HfZr3Cu2 (P4mm)

HfZr3Cu2 was modelled from HfZr3Au2 (P4mm; itself a constructed crystal) by replacing Au by Cu.

Method
Structure relaxed by r2SCAN in a DFT program. Relaxed separately: the hybrid HSE06.

Computing times, on virtual CPUs of a shared AMD EPYC server
Method | k-points | One run
r2SCAN | 12×12×3 | 72 s on 1 CPU
r2SCAN+SOC | 12×12×3 | 3.7 min on 4 CPUs
HSE06 | 10×10×3 | 77 s on 6 CPUs
One run is the wall time to compute the 6-atom cell from scratch, at fixed geometry with those k-points, plus any analysis of its bands, orbitals and charges, which differs between methods.

The plasma energy is the unscreened one, from the bands' slopes on the Fermi surface, which was sampled on a fine grid of its own, and not on the k-mesh. It is not the plasmon's energy, which is shifted by transitions between bands. Among metals that have been measured, Drude fits to optical data mostly come within 10% of such values for simple and noble metals. They are up to about 40% lower for transition metals and their compounds, and lower still for strongly correlated ones. The mean over directions is a root mean square. Spin-orbit coupling can matter with Hf: in tests on metals with 5d elements, it lowered the plasma energy by 5% typically and 17% at most. The resistivity is only the part that phonons cause in a perfect, ordered crystal, by the Boltzmann equation with harmonic phonons and no thermal expansion. In tests, half of 74 compounds measured 1.1 to 2 times r2SCAN's value, or 1.2 to 2.1 times PBEsol's, in part from their defects. A quarter measured more, carbides often several times as much, and a few about a third less than was computed. Spin-orbit coupling is left out, and can matter with Hf: in tests with Ta, W, Re, Ir and Pt, leaving it out put the resistivity 4 to 36% low. The mean over directions is the inverse of the mean conductivity, and is near a polycrystal's value. HSE06 tends to make a metal's bands too wide and its moments too large, so a GGA is often nearer to measurement.

Structure
Tetragonal, P4mm (No. 99), with a = 3.200 Å, c = 11.204 Å
Zr 1a (0, 0, 0.3131), 1b (1/2, 1/2, 0.5066), 1b (1/2, 1/2, 0.8176)
Hf 1a (0, 0, 0.0065)
Cu 1a (0, 0, 0.6602), 1b (1/2, 1/2, 0.1524)

Stability
At 0 K, r2SCAN finds no imaginary vibration in a supercell of 192 atoms.

Properties
Formation energy (eV/atom): r2SCAN gives −0.141, HSE06 gives −0.131
Volume per atom (Å³): r2SCAN gives 19.12, HSE06 gives 19.38
Resistivity from phonons at 300 K (mean over directions), in μΩ cm: r2SCAN gives 35.4
Drude plasma energy (mean over directions), in eV: r2SCAN gives 3.48

It has no band gap in r2SCAN. It has none in HSE06 either.